Relaxed crystal structures

NiIn2Sn (P-3m1), relaxed in r2SCAN:
{"group": "P-3m1", "cell": {"a": 4.433, "c": 5.098}, "sites": [["Ni", "1a", 0, 0, 0], ["Sn", "1b", 0, 0, 0.5], ["In", "2d", "1/3", "2/3", 0.1693]]}

NiIn2Sn (Cmcm), relaxed in r2SCAN:
{"group": "Cmcm", "cell": {"a": 4.348, "b": 17.591, "c": 4.48}, "sites": [["Ni", "4c", 0, 0.1617, 0.25], ["Sn", "4c", 0, 0.7464, 0.25], ["In", "4c", 0, 0.566, 0.25], ["In", "4c", 0, 0.9186, 0.25]]}

NiIn2Sn (P4/nmm), no spin, relaxed in r2SCAN:
{"group": "P4/nmm", "origin": 1, "cell": {"a": 4.349, "c": 9.203}, "sites": [["Sn", "2a", 0, 0, 0], ["Ni", "2c", 0, 0.5, 0.1644], ["In", "4f", 0, 0, 0.3388]]}

NiInSn2 (P4/nmm), relaxed in r2SCAN:
{"group": "P4/nmm", "origin": 1, "cell": {"a": 4.378, "c": 9.129}, "sites": [["In", "2a", 0, 0, 0], ["Ni", "2c", 0, 0.5, 0.1814], ["Sn", "4f", 0, 0, 0.338]]}

NiIn3 (P4/nmm), no spin, relaxed in r2SCAN:
{"group": "P4/nmm", "origin": 1, "cell": {"a": 4.351, "c": 9.13}, "sites": [["In", "2a", 0, 0, 0], ["Ni", "2c", 0, 0.5, 0.1722], ["In", "4f", 0, 0, 0.3385]]}

Ni2In3Sn (Fmm2), relaxed in r2SCAN:
{"group": "Fmm2", "cell": {"a": 5.379, "b": 8.994, "c": 9.127}, "sites": [["Ni", "8b", 0.25, 0.25, 0.25], ["Sn", "4a", 0, 0, 0.169], ["In", "4a", 0, 0, 0.834], ["In", "8c", 0, 0.3277, -0.0001]]}

Ni2In5Sn (Amm2), relaxed in r2SCAN:
{"group": "Amm2", "cell": {"a": 4.455, "b": 4.361, "c": 17.433}, "sites": [["Sn", "2a", 0, 0, 0.001], ["In", "2b", 0.5, 0, 0.51], ["Ni", "2b", 0.5, 0, 0.0958], ["Ni", "2a", 0, 0, 0.4158], ["In", "2a", 0, 0, 0.1751], ["In", "2b", 0.5, 0, 0.6889], ["In", "2a", 0, 0, 0.821], ["In", "2b", 0.5, 0, 0.337]]}

MgNi2In3Sn2 (Amm2), no spin, relaxed in r2SCAN:
{"group": "Amm2", "cell": {"a": 4.458, "b": 4.415, "c": 16.643}, "sites": [["Sn", "2a", 0, 0, 0.003], ["Sn", "2b", 0.5, 0, 0.5026], ["Ni", "2b", 0.5, 0, 0.0902], ["Ni", "2a", 0, 0, 0.4104], ["Mg", "2a", 0, 0, 0.1808], ["In", "2b", 0.5, 0, 0.6832], ["In", "2a", 0, 0, 0.8173], ["In", "2b", 0.5, 0, 0.3216]]}

Ni2In5Sn (P-4m2), relaxed in r2SCAN:
{"group": "P-4m2", "cell": {"a": 4.352, "c": 9.127}, "sites": [["Sn", "1a", 0, 0, 0], ["In", "1b", 0.5, 0.5, 0], ["Ni", "2g", 0, 0.5, 0.1678], ["In", "2e", 0, 0, 0.3384], ["In", "2f", 0.5, 0.5, 0.3384]]}
